Relaxed surfaces of Fe6Ga2Al (C2/m)

Miller indices refer to the conventional cell with roughly a = 4.5 Å, b = 13.1 Å, c = 4.3 Å, beta = 117.7°. A slab's termination, or an adsorbate's site, needn't be the most stable one. Unless it was free, the lattice is the bulk crystal's, which may come from another functional.

A (11-2) slab with O added as an adsorbate (4 Al, 24 Fe, 8 Ga and 1 O atoms, net moment 63.2 μB), relaxed in r2SCAN with the first 18 atoms held:
37
Lattice="6.9368 0 0 -2.2601 7.6286 0 0 0 21.2727" pbc="T T F"
Ga 3.516 3.141 5.84
Fe 4.181 0.586 5.901
Fe 2.654 5.685 5.961
Al 4.464 7.497 6.064
Fe 5.902 2.351 6.254
Ga 0.577 4.246 6.33
Fe 5.124 4.999 6.259
Fe 1.461 1.773 6.543
Fe 0.008 6.814 6.559
Fe 3.444 1.605 7.955
Fe 2.647 4.287 7.987
Ga 2.072 6.817 8.105
Fe 5.92 1.094 8.305
Fe 4.45 6.001 8.304
Al 5.13 3.529 8.376
Fe 0.726 2.837 8.591
Fe -0.05 5.451 8.615
Ga 1.337 0.296 8.675
Ga 2.846 2.84 10.082
Fe 3.46 0.31 10.187
Fe 1.978 5.31 10.152
Al 3.741 7.239 10.353
Fe 5.211 2.058 10.486
Fe 4.422 4.755 10.493
Ga -0.142 3.964 10.724
Fe 0.745 1.527 10.806
Fe -0.728 6.495 10.791
Fe 2.7 1.391 12.243
Fe 1.954 3.947 12.217
Ga 1.3 6.524 12.42
Fe 5.222 0.718 12.464
Fe 3.693 5.825 12.467
Al 4.347 3.241 12.776
Fe 0.033 2.462 12.918
Fe -0.781 5.184 12.907
Ga 0.672 0.009 12.971
O 5.745 3.585 13.865

A (11-2) slab (4 Al, 24 Fe and 8 Ga atoms, net moment 62.8 μB), relaxed in r2SCAN with the first 18 atoms held:
36
Lattice="6.9368 0 0 -2.2601 7.6286 0 0 0 21.2727" pbc="T T F"
Ga 3.516 3.141 5.84
Fe 4.181 0.586 5.901
Fe 2.654 5.685 5.961
Al 4.464 7.497 6.064
Fe 5.902 2.351 6.254
Ga 0.577 4.246 6.33
Fe 5.124 4.999 6.259
Fe 1.461 1.773 6.543
Fe 0.008 6.814 6.559
Fe 3.444 1.605 7.955
Fe 2.647 4.287 7.987
Ga 2.072 6.817 8.105
Fe 5.92 1.094 8.305
Fe 4.45 6.001 8.304
Al 5.13 3.529 8.376
Fe 0.726 2.837 8.591
Fe -0.05 5.451 8.615
Ga 1.337 0.296 8.675
Ga 2.846 2.841 10.094
Fe 3.455 0.3 10.18
Fe 1.972 5.318 10.151
Al 3.73 7.24 10.398
Fe 5.198 2.046 10.471
Fe 4.409 4.765 10.469
Ga -0.152 3.951 10.668
Fe 0.739 1.534 10.817
Fe -0.726 6.481 10.789
Fe 2.725 1.368 12.228
Fe 1.918 3.954 12.197
Ga 1.343 6.523 12.439
Fe 5.218 0.792 12.521
Fe 3.737 5.774 12.509
Al 4.394 3.277 12.72
Fe -0.727 5.084 12.815
Ga 0.67 0.002 12.945
Fe -0.002 2.557 12.862
